Relaxed structures: Sn(100) on ZrC(001) (rock salt structure)

The metal film is strained to fit the substrate, and the learned potential PET-MAD placed it. DFT then relaxed the substrate's upper half and the film's two nearest planes, with the rest of the film rigid.

The strained film alone (48 Sn atoms), relaxed in r2SCAN+rVV10:
48
Lattice="-6.651 0 0 -3.3255 -16.6276 0 0 0 29.7451" pbc="T T F"
Sn -4.582 -14.523 15.414
Sn -8.112 -14.134 15.4
Sn -6.256 -11.703 15.378
Sn -3.219 -11.426 15.38
Sn -7.933 -8.974 15.412
Sn -4.85 -8.616 15.402
Sn -2.926 -6.184 15.379
Sn -6.505 -5.861 15.377
Sn -4.575 -3.435 15.419
Sn -1.499 -3.086 15.409
Sn -6.269 -0.635 15.382
Sn -3.227 -0.325 15.368
Sn -7.902 -14.581 18.323
Sn -4.882 -14.083 18.329
Sn -2.901 -11.781 18.306
Sn -6.544 -11.341 18.302
Sn -4.573 -9.034 18.324
Sn -8.208 -8.548 18.331
Sn -6.228 -6.245 18.307
Sn -3.217 -5.797 18.304
Sn -1.24 -3.491 18.322
Sn -4.877 -3.005 18.332
Sn -2.909 -0.699 18.294
Sn -6.55 -0.257 18.305
Sn -4.515 -14.683 21.274
Sn -8.256 -13.99 21.274
Sn -6.178 -11.911 21.274
Sn -3.268 -11.219 21.274
Sn -7.841 -9.14 21.274
Sn -4.931 -8.447 21.274
Sn -2.852 -6.369 21.274
Sn -6.594 -5.676 21.274
Sn -4.515 -3.598 21.274
Sn -1.605 -2.905 21.274
Sn -6.178 -0.826 21.274
Sn -3.268 -0.134 21.274
Sn -7.841 -14.683 24.208
Sn -4.931 -13.99 24.208
Sn -2.852 -11.912 24.208
Sn -6.594 -11.219 24.208
Sn -4.515 -9.14 24.208
Sn -8.256 -8.447 24.208
Sn -6.178 -6.369 24.208
Sn -3.268 -5.676 24.208
Sn -1.19 -3.598 24.208
Sn -4.931 -2.905 24.208
Sn -2.852 -0.826 24.208
Sn -6.594 -0.134 24.208

The substrate's slab alone (40 C and 40 Zr atoms), relaxed in r2SCAN+rVV10:
80
Lattice="-6.651 0 0 -3.3255 -16.6276 0 0 0 29.7451" pbc="T T F"
C -6.651 -13.303 5.5
C -3.325 -13.303 5.5
C -6.651 -9.978 5.5
C -3.325 -9.978 5.5
C -6.651 -6.652 5.5
C -3.325 -6.652 5.5
C -6.651 -3.326 5.5
C -3.325 -3.326 5.5
C -3.325 -0.001 5.5
C 0 -0.001 5.5
Zr -8.314 -14.965 5.564
Zr -4.988 -14.965 5.564
Zr -8.314 -11.639 5.564
Zr -4.988 -11.639 5.564
Zr -4.988 -8.314 5.564
Zr -1.663 -8.314 5.564
Zr -4.988 -4.988 5.564
Zr -1.663 -4.988 5.564
Zr -4.988 -1.663 5.564
Zr -1.663 -1.663 5.564
C -8.314 -14.965 7.834
C -4.988 -14.965 7.834
Zr -6.651 -13.302 7.834
Zr -3.326 -13.302 7.834
C -8.314 -11.639 7.834
C -4.988 -11.639 7.834
Zr -6.651 -9.977 7.834
Zr -3.325 -9.977 7.834
C -4.988 -8.314 7.834
C -1.663 -8.314 7.834
Zr -6.651 -6.651 7.834
Zr -3.326 -6.651 7.834
C -4.988 -4.988 7.834
C -1.663 -4.988 7.834
Zr -6.651 -3.325 7.834
Zr -3.325 -3.325 7.834
C -4.988 -1.663 7.834
C -1.663 -1.663 7.834
Zr -3.325 0 7.834
Zr 0 0 7.834
Zr -8.314 -14.965 10.166
Zr -4.988 -14.965 10.166
C -6.651 -13.302 10.194
C -3.325 -13.302 10.194
Zr -8.314 -11.639 10.166
Zr -4.988 -11.639 10.166
C -6.651 -9.977 10.194
C -3.325 -9.977 10.194
Zr -4.988 -8.314 10.166
Zr -1.663 -8.314 10.166
C -6.651 -6.651 10.194
C -3.325 -6.651 10.194
Zr -4.988 -4.988 10.166
Zr -1.663 -4.988 10.166
C -6.651 -3.325 10.194
C -3.325 -3.325 10.194
Zr -4.988 -1.663 10.166
Zr -1.663 -1.663 10.166
C -3.325 0 10.194
C 0 0 10.194
Zr -6.651 -13.302 12.449
Zr -3.325 -13.302 12.449
Zr -6.651 -9.977 12.449
Zr -3.326 -9.977 12.449
Zr -6.651 -6.651 12.449
Zr -3.325 -6.651 12.449
Zr -6.651 -3.326 12.449
Zr -3.325 -3.326 12.449
Zr -3.325 0 12.449
Zr 0 0 12.449
C -8.314 -14.964 12.506
C -4.988 -14.964 12.506
C -8.314 -11.639 12.506
C -4.988 -11.639 12.506
C -4.988 -8.313 12.506
C -1.663 -8.313 12.506
C -4.988 -4.988 12.506
C -1.663 -4.988 12.506
C -4.988 -1.662 12.506
C -1.663 -1.662 12.506

The strained film alone (48 Sn atoms), relaxed in r2SCAN+rVV10:
48
Lattice="-6.651 0 0 -3.3255 -16.6276 0 0 0 29.7451" pbc="T T F"
Sn -3.798 -14.49 14.754
Sn -7.366 -14.189 14.754
Sn -5.461 -11.719 14.754
Sn -2.377 -11.418 14.754
Sn -7.124 -8.948 14.754
Sn -4.04 -8.647 14.754
Sn -2.135 -6.176 14.754
Sn -5.703 -5.875 14.754
Sn -3.798 -3.405 14.754
Sn -0.714 -3.104 14.754
Sn -5.461 -0.634 14.754
Sn -2.377 -0.333 14.754
Sn -7.09 -14.568 17.67
Sn -4.068 -14.123 17.672
Sn -8.753 -11.796 17.67
Sn -5.731 -11.352 17.672
Sn -3.765 -9.025 17.67
Sn -7.394 -8.581 17.672
Sn -5.428 -6.254 17.67
Sn -2.406 -5.809 17.672
Sn -7.09 -3.483 17.67
Sn -4.068 -3.038 17.672
Sn -2.102 -0.711 17.67
Sn -5.731 -0.267 17.672
Sn -3.706 -14.693 20.637
Sn -7.447 -14.001 20.637
Sn -5.369 -11.922 20.637
Sn -2.459 -11.229 20.637
Sn -7.032 -9.151 20.637
Sn -4.122 -8.458 20.637
Sn -2.043 -6.38 20.637
Sn -5.785 -5.687 20.637
Sn -3.706 -3.608 20.637
Sn -0.796 -2.916 20.637
Sn -5.369 -0.837 20.637
Sn -2.459 -0.144 20.637
Sn -7.032 -14.693 23.571
Sn -4.122 -14.001 23.571
Sn -8.694 -11.922 23.571
Sn -5.785 -11.229 23.571
Sn -3.706 -9.151 23.571
Sn -7.447 -8.458 23.571
Sn -5.369 -6.38 23.571
Sn -2.459 -5.687 23.571
Sn -7.032 -3.608 23.571
Sn -4.122 -2.916 23.571
Sn -2.043 -0.837 23.571
Sn -5.785 -0.144 23.571
